Relaxed crystal structures

MgMoF8 (P4/mcc), relaxed in r2SCAN+rVV10:
{"group": "P4/mcc", "cell": {"a": 4.787, "c": 9.903}, "sites": [["Mg", "2a", 0, 0, 0.25], ["Mo", "2c", 0.5, 0.5, 0.25], ["F", "16n", 0.1994, 0.3374, 0.1447]]}

MgMoF8 (P-3), relaxed in r2SCAN+rVV10:
{"group": "P-3", "cell": {"a": 5.206, "c": 17.68}, "sites": [["Mg", "1a", 0, 0, 0], ["Mg", "2d", "1/3", "2/3", -0.0021], ["F", "6g", 0.3318, -0.0033, 0.0538], ["Mo", "2d", "1/3", "2/3", 0.25], ["F", "6g", 0.0464, 0.6687, 0.1905], ["F", "6g", 0.6198, 0.6632, 0.3093], ["Mo", "1b", 0, 0, 0.5], ["F", "6g", 0.284, -0.008, 0.5594]]}

MgMoF8 (P-421m), relaxed in r2SCAN+rVV10:
{"group": "P-42_1m", "cell": {"a": 4.655, "c": 46.45}, "sites": [["Mg", "2c", 0, 0.5, 0.0174], ["Mg", "2c", 0, 0.5, -0.0472], ["Mg", "2c", 0, 0.5, 0.0842], ["Mg", "2c", 0, 0.5, -0.1091], ["F", "4e", 0.3023, 0.8023, 0.0155], ["F", "4e", 0.3023, 0.8023, -0.0496], ["F", "4e", 0.2982, 0.7982, 0.0798], ["F", "4e", 0.2848, 0.7848, -0.1144], ["Mo", "2c", 0, 0.5, -0.1815], ["Mo", "2c", 0, 0.5, 0.2722], ["Mo", "2c", 0, 0.5, -0.3633], ["Mo", "2c", 0, 0.5, 0.4544], ["F", "4e", 0.277, 0.777, -0.182], ["F", "4e", 0.2777, 0.7777, 0.2722], ["F", "4e", 0.2777, 0.7777, -0.3634], ["F", "4e", 0.2777, 0.7777, 0.4544], ["F", "4e", 0.3117, 0.8117, 0.1522], ["F", "4e", 0.2985, 0.7985, 0.2085], ["F", "4e", 0.3034, 0.8034, -0.2444], ["F", "4e", 0.3042, 0.8042, -0.3002], ["F", "4e", 0.3039, 0.8039, 0.3355], ["F", "4e", 0.3039, 0.8039, 0.3912], ["F", "4e", 0.3039, 0.8039, -0.4266], ["F", "4e", 0.3039, 0.8039, -0.4823]]}

MgMoF8 (P21), relaxed in r2SCAN+rVV10:
{"group": "P2_1", "cell": {"a": 5.266, "b": 4.712, "c": 43.142, "beta": 92.48}, "sites": [["Mg", "2a", 0.6049, 0, 0.0295], ["Mg", "2a", 0.1043, 0.5099, 0.0297], ["Mg", "2a", 0.3018, 0.0269, 0.0873], ["Mg", "2a", 0.7983, 0.4827, 0.0875], ["F", "2a", 0.8004, 0.3262, 0.0453], ["F", "2a", 0.4078, 0.6809, 0.0126], ["F", "2a", 0.3014, 0.1841, 0.0453], ["F", "2a", 0.9083, 0.8291, 0.0126], ["F", "2a", 0.5042, 0.3307, 0.1048], ["F", "2a", 0.0038, 0.1761, 0.104], ["F", "2a", 0.1077, 0.684, 0.0726], ["F", "2a", 0.6076, 0.8246, 0.0725], ["Mo", "2a", 0.1332, 0.7461, 0.1669], ["F", "2a", 0.9357, 1.0629, 0.1689], ["F", "2a", 0.3476, 0.9104, 0.196], ["F", "2a", 0.3405, 0.8713, 0.1363], ["F", "2a", 0.324, 0.4231, 0.1675], ["F", "2a", 0.9424, 0.5757, 0.1959], ["F", "2a", 0.9084, 0.6281, 0.1356], ["Mo", "2a", 0.6655, 0.2422, 0.2628], ["F", "2a", 0.9457, 0.4723, 0.2627], ["F", "2a", 0.5325, 0.4681, 0.2926], ["F", "2a", 0.5058, 0.4592, 0.2327], ["F", "2a", 0.385, 0.0123, 0.2626], ["F", "2a", 0.8173, 0.0188, 0.293], ["F", "2a", 0.8068, 0.022, 0.2332], ["Mo", "2a", 0.1992, 0.743, 0.3577], ["F", "2a", 0.9121, 0.9618, 0.3578], ["F", "2a", 0.3492, 0.9708, 0.3876], ["F", "2a", 0.3269, 0.9709, 0.3277], ["F", "2a", 0.4863, 0.5241, 0.3576], ["F", "2a", 0.0715, 0.5147, 0.3876], ["F", "2a", 0.0489, 0.5154, 0.3278], ["Mo", "2a", 0.7332, 0.243, 0.4526], ["F", "2a", 1.0205, 0.4616, 0.4526], ["F", "2a", 0.6049, 0.4713, 0.4824], ["F", "2a", 0.5841, 0.4708, 0.4226], ["F", "2a", 0.4459, 0.0245, 0.4526], ["F", "2a", 0.8824, 0.0152, 0.4825], ["F", "2a", 0.8616, 0.0147, 0.4227]]}

MgMoF8 (P-1), relaxed in r2SCAN+rVV10:
{"group": "P-1", "cell": {"a": 5.189, "b": 4.89, "c": 11.202, "alpha": 91.03, "beta": 100.4, "gamma": 88.82}, "sites": [["Mg", "1a", 0, 0, 0], ["Mg", "1e", 0.5, 0.5, 0], ["F", "2i", 0.2138, 0.3139, 0.0447], ["F", "2i", 0.7169, 0.1891, 0.0519], ["Mo", "2i", 0.9148, 0.7471, 0.3098], ["F", "2i", 0.7272, 0.0648, 0.3161], ["F", "2i", 0.1765, 0.8908, 0.4231], ["F", "2i", 0.0835, 0.87, 0.1899], ["F", "2i", 0.1, 0.4271, 0.3064], ["F", "2i", 0.7559, 0.6029, 0.4266], ["F", "2i", 0.6449, 0.6286, 0.1911]]}

MgMoF8 (P2/c), relaxed in r2SCAN+rVV10:
{"group": "P2/c", "cell": {"a": 4.644, "b": 44.987, "c": 4.925, "beta": 87.87}, "sites": [["Mg", "2e", 0, 0.0203, 0.25], ["Mg", "2f", 0.5, 0.0415, 0.75], ["Mg", "2f", 0.5, 0.0828, 0.25], ["Mg", "2e", 0, 0.0985, 0.75], ["F", "4g", 0.2299, 0.0135, 0.9141], ["F", "4g", 0.2677, 0.0478, 0.4234], ["F", "4g", 0.2711, 0.0747, 0.9302], ["F", "4g", 0.2461, 0.1094, 0.4525], ["Mo", "2e", 0, 0.1762, 0.75], ["F", "4g", 0.2148, 0.1463, 0.8981], ["F", "4g", 0.2291, 0.204, 0.9048], ["F", "4g", 0.2382, 0.1769, 0.4468], ["Mo", "2f", 0.5, 0.2684, 0.25], ["F", "4g", 0.7306, 0.2398, 0.0922], ["F", "4g", 0.7298, 0.2972, 0.0936], ["F", "4g", 0.7249, 0.2683, 0.5475], ["Mo", "2e", 0, 0.3608, 0.75], ["F", "4g", 0.2246, 0.3321, 0.8993], ["F", "4g", 0.2247, 0.3895, 0.8993], ["F", "4g", 0.2356, 0.3608, 0.4437], ["Mo", "2f", 0.5, 0.4532, 0.25], ["F", "4g", 0.7308, 0.4245, 0.0938], ["F", "4g", 0.7302, 0.4819, 0.093], ["F", "4g", 0.7242, 0.4533, 0.5479]]}

MgMoF8 (P21212), relaxed in r2SCAN+rVV10:
{"group": "P2_12_12", "cell": {"a": 4.594, "b": 4.867, "c": 45.36}, "sites": [["Mg", "2a", 0, 0, 0.0197], ["Mg", "2a", 0.5, 0.5, 0.0452], ["Mg", "2b", 0.5, 0, 0.0846], ["Mg", "2b", 0, 0.5, 0.1022], ["F", "4c", 0.2715, 0.6738, 0.0144], ["F", "4c", 0.2587, 0.1686, 0.0498], ["F", "4c", 0.2694, 0.6751, 0.0772], ["F", "4c", 0.2482, 0.201, 0.1117], ["Mo", "2b", 0, 0.5, 0.1783], ["F", "4c", 0.2185, 0.6535, 0.1485], ["F", "4c", 0.2343, 0.6606, 0.2059], ["F", "4c", 0.2356, 0.1982, 0.1789], ["Mo", "2b", 0.5, 0, 0.27], ["F", "4c", 0.7296, 0.844, 0.2416], ["F", "4c", 0.7288, 0.8452, 0.2986], ["F", "4c", 0.7334, 0.3048, 0.2699], ["Mo", "2b", 0, 0.5, 0.362], ["F", "4c", 0.2293, 0.6549, 0.3335], ["F", "4c", 0.2293, 0.655, 0.3905], ["F", "4c", 0.233, 0.195, 0.362], ["Mo", "2b", 0.5, 0, 0.454], ["F", "4c", 0.7293, 0.845, 0.4255], ["F", "4c", 0.7293, 0.845, 0.4825], ["F", "4c", 0.733, 0.305, 0.454]]}

MgMoF8 (P-3), relaxed in r2SCAN+rVV10:
{"group": "P-3", "cell": {"a": 4.999, "c": 41.601}, "sites": [["Mg", "1a", 0, 0, 0], ["Mg", "2d", "1/3", "2/3", 0.0531], ["Mg", "2d", "1/3", "2/3", -0.0521], ["Mg", "2c", 0, 0, 0.105], ["F", "6g", 0.3319, -0.0025, 0.0272], ["F", "6g", 0.6707, 0.005, 0.0778], ["Mo", "2d", "1/3", "2/3", 0.1649], ["F", "6g", 0.6341, 0.7009, 0.132], ["F", "6g", 0.9661, 0.642, 0.1745], ["F", "2d", "1/3", "2/3", 0.2091], ["Mo", "2d", "2/3", "1/3", 0.2847], ["F", "6g", 0.9585, 0.3203, 0.2592], ["F", "6g", 0.3696, 0.3389, 0.3099], ["Mo", "2d", "1/3", "2/3", 0.3924], ["F", "6g", 0.6343, 0.6694, 0.3671], ["F", "6g", 0.0326, 0.6642, 0.4177], ["Mo", "1b", 0, 0, 0.5], ["F", "6g", 0.3006, 0.0022, 0.4747]]}

MgF2 (P-31m), no spin, relaxed in r2SCAN+rVV10:
{"group": "P-31m", "cell": {"a": 5.017, "c": 4.358}, "sites": [["Mg", "1a", 0, 0, 0], ["Mg", "2d", "1/3", "2/3", 0.5], ["F", "6k", 0.333, 0, 0.2589]]}

MgF2 (Pbcn), no spin, relaxed in r2SCAN+rVV10:
{"group": "Pbcn", "cell": {"a": 4.563, "b": 5.537, "c": 5.03}, "sites": [["Mg", "4c", 0, 0.1566, 0.25], ["F", "8d", 0.2694, 0.3856, 0.418]]}

MgMoF8 (P-1), relaxed in r2SCAN+rVV10:
{"group": "P-1", "cell": {"a": 4.999, "b": 4.999, "c": 41.764, "alpha": 90.44, "beta": 89.61, "gamma": 120.03}, "sites": [["Mg", "1a", 0, 0, 0], ["Mg", "2i", 0.3316, 0.6692, 0.0529], ["Mg", "2i", 0.6649, 0.3359, 0.0519], ["Mg", "2i", -0.0034, 0.005, 0.1046], ["F", "2i", 0.331, 0.9988, 0.0271], ["F", "2i", 0.0015, 0.3356, 0.0271], ["F", "2i", 0.6647, 0.6694, 0.0271], ["F", "2i", 0.6682, 0.0087, 0.0776], ["F", "2i", 0.9925, 0.6695, 0.0776], ["F", "2i", 0.3317, 0.3331, 0.0776], ["Mo", "2i", 0.3278, 0.6746, 0.1643], ["F", "2i", 0.6298, 0.7074, 0.1315], ["F", "2i", 0.2948, 0.9396, 0.1315], ["F", "2i", 0.0623, 0.3722, 0.1315], ["F", "2i", 0.9602, 0.6503, 0.1739], ["F", "2i", 0.352, 0.3325, 0.1739], ["F", "2i", 0.6701, 0.0424, 0.1739], ["F", "2i", 0.3262, 0.6766, 0.2084], ["Mo", "2i", 0.6536, 0.3429, 0.2834], ["F", "2i", 0.9438, 0.3269, 0.2578], ["F", "2i", 0.6683, 0.6477, 0.2582], ["F", "2i", 0.3472, 0.0507, 0.2582], ["F", "2i", 0.3588, 0.3523, 0.3088], ["F", "2i", 0.6467, 0.0407, 0.3084], ["F", "2i", 0.9586, 0.6397, 0.3084], ["Mo", "2i", 0.001, 0.3474, 0.3917], ["F", "2i", 0.6984, 0.3476, 0.3672], ["F", "2i", -0.0013, 0.049, 0.3659], ["F", "2i", 0.2981, 0.647, 0.3664], ["F", "2i", 0.3003, 0.3461, 0.4165], ["F", "2i", 0.002, 0.6467, 0.4173], ["F", "2i", 0.7022, 0.0465, 0.4169], ["Mo", "1b", 0, 0, 0.5], ["F", "2i", 0.3001, 0.0041, 0.4744], ["F", "2i", 0.0009, 0.3035, 0.4756], ["F", "2i", 0.7013, 0.7045, 0.4744]]}

MgMoF8 (P-3), relaxed in HSE06+D3:
{"group": "P-3", "cell": {"a": 5.053, "c": 42.176}, "sites": [["Mg", "1a", 0, 0, 0], ["Mg", "2d", "1/3", "2/3", 0.0518], ["Mg", "2d", "1/3", "2/3", -0.0507], ["Mg", "2c", 0, 0, 0.1024], ["F", "6g", 0.3319, -0.0026, 0.0266], ["F", "6g", 0.6711, 0.0055, 0.0759], ["Mo", "2d", "1/3", "2/3", 0.1615], ["F", "6g", 0.6335, 0.7084, 0.1293], ["F", "6g", 0.9693, 0.6338, 0.1708], ["F", "2d", "1/3", "2/3", 0.2048], ["Mo", "2d", "2/3", "1/3", 0.2806], ["F", "6g", 0.9513, 0.3182, 0.2556], ["F", "6g", 0.377, 0.3411, 0.3054], ["Mo", "2d", "1/3", "2/3", 0.3904], ["F", "6g", 0.6282, 0.6697, 0.3656], ["F", "6g", 0.0386, 0.6638, 0.4152], ["Mo", "1b", 0, 0, 0.5], ["F", "6g", 0.2946, 0.0025, 0.4752]]}

MgMoF8 (P2/c), relaxed in HSE06+D3:
{"group": "P2/c", "cell": {"a": 4.748, "b": 46.117, "c": 4.945, "beta": 87.17}, "sites": [["Mg", "2e", 0, 0.0199, 0.25], ["Mg", "2f", 0.5, 0.0398, 0.75], ["Mg", "2f", 0.5, 0.08, 0.25], ["Mg", "2e", 0, 0.0942, 0.75], ["F", "4g", 0.227, 0.0131, 0.9141], ["F", "4g", 0.2703, 0.0459, 0.4259], ["F", "4g", 0.2706, 0.0721, 0.9347], ["F", "4g", 0.2521, 0.1052, 0.4635], ["Mo", "2e", 0, 0.1714, 0.25], ["F", "4g", 0.1786, 0.1444, 0.0352], ["F", "4g", 0.2819, 0.1712, 0.4841], ["F", "4g", 0.1852, 0.1997, 0.0581], ["Mo", "2f", 0.5, 0.2654, 0.75], ["F", "4g", 0.7057, 0.2376, 0.9091], ["F", "4g", 0.7098, 0.2931, 0.9047], ["F", "4g", 0.7454, 0.2654, 0.4568], ["Mo", "2e", 0, 0.3588, 0.25], ["F", "4g", 0.2197, 0.3309, 0.0884], ["F", "4g", 0.2202, 0.3866, 0.089], ["F", "4g", 0.2241, 0.3588, 0.5369], ["Mo", "2f", 0.5, 0.452, 0.75], ["F", "4g", 0.7147, 0.4243, 0.8987], ["F", "4g", 0.7159, 0.4798, 0.8965], ["F", "4g", 0.7332, 0.4521, 0.4479]]}

MgMoF8 (P-1), relaxed in r2SCAN+rVV10:
{"group": "P-1", "cell": {"a": 4.906, "b": 5.189, "c": 22.131, "alpha": 86.14, "beta": 84.36, "gamma": 62.27}, "sites": [["Mg", "2i", 0.0259, 0.0115, 0.4053], ["Mg", "2i", 0.3348, 0.3296, 0.4998], ["Mo", "2i", 0.1471, 0.6193, 0.0924], ["Mo", "2i", 0.4698, 0.0174, 0.2873], ["F", "2i", 0.0257, 0.6639, 0.4515], ["F", "2i", 0.0343, 0.4705, 0.1621], ["F", "2i", 0.1265, 0.0224, 0.2606], ["F", "2i", 0.1307, 0.9151, 0.1355], ["F", "2i", 0.1439, 0.2671, 0.3483], ["F", "2i", 0.1653, 0.3214, 0.0496], ["F", "2i", 0.1851, 0.3289, 0.7222], ["F", "2i", 0.2594, 0.1621, 0.9223], ["F", "2i", 0.2615, 0.7645, 0.0225], ["F", "2i", 0.2848, 0.9772, 0.6476], ["F", "2i", 0.3151, 0.6527, 0.5485], ["F", "2i", 0.3412, 0.004, 0.457], ["F", "2i", 0.3902, 0.7604, 0.349], ["F", "2i", 0.4621, 0.3697, 0.2724], ["F", "2i", 0.446, 0.5975, 0.8924], ["F", "2i", 0.4409, 0.9885, 0.7955]]}

MgMoF8 (P-1), relaxed in r2SCAN+rVV10:
{"group": "P-1", "cell": {"a": 4.934, "b": 5.167, "c": 38.639, "alpha": 89.32, "beta": 86.78, "gamma": 61.7}, "sites": [["Mg", "1a", 0, 0, 0], ["Mg", "2i", 0.3621, 0.3222, -0.0558], ["Mg", "2i", 0.6927, 0.6617, -0.0557], ["Mg", "2i", 0.0481, 0.9845, -0.11], ["F", "2i", 0.0086, 0.3321, -0.0287], ["F", "2i", 0.3446, 0.6595, -0.0287], ["F", "2i", 0.6829, 0.9961, -0.0292], ["F", "2i", 0.0461, 0.6498, -0.0833], ["F", "2i", 0.7086, 0.3261, -0.0832], ["F", "2i", 0.3707, 0.9878, -0.0809], ["Mo", "2i", 0.4794, 0.9685, -0.1773], ["F", "2i", 0.1347, 0.9686, -0.1923], ["F", "2i", 0.1597, 0.2319, -0.1422], ["F", "2i", 0.8239, 0.6161, -0.1831], ["F", "2i", 0.7336, 0.9849, -0.1405], ["F", "2i", 0.41, 0.7208, -0.142], ["F", "2i", 0.4661, 0.3212, -0.1858], ["F", "2i", 0.5582, 0.9479, -0.2246], ["Mo", "2i", 0.1362, 0.5377, -0.2889], ["F", "2i", 0.033, 0.3997, -0.2492], ["F", "2i", 0.2417, 0.6715, -0.3287], ["F", "2i", 0.1186, 0.845, -0.2641], ["F", "2i", 0.1551, 0.229, -0.3135], ["F", "2i", 0.5449, 0.3235, -0.2802], ["F", "2i", 0.7278, 0.7539, -0.2972], ["Mo", "2i", 0.8199, 0.2683, -0.3944], ["F", "2i", 0.719, 0.1328, -0.3544], ["F", "2i", 0.921, 0.4039, -0.4344], ["F", "2i", 0.8038, 0.5767, -0.37], ["F", "2i", 0.8359, 0.9601, -0.4189], ["F", "2i", 0.2293, 0.0528, -0.3864], ["F", "2i", 0.4104, 0.4836, -0.4025], ["Mo", "1f", 0.5, 0, 0.5], ["F", "2i", 0.3987, 0.8643, -0.46], ["F", "2i", 0.4838, 0.3082, -0.4755], ["F", "2i", 0.9094, 0.7846, -0.4919]]}
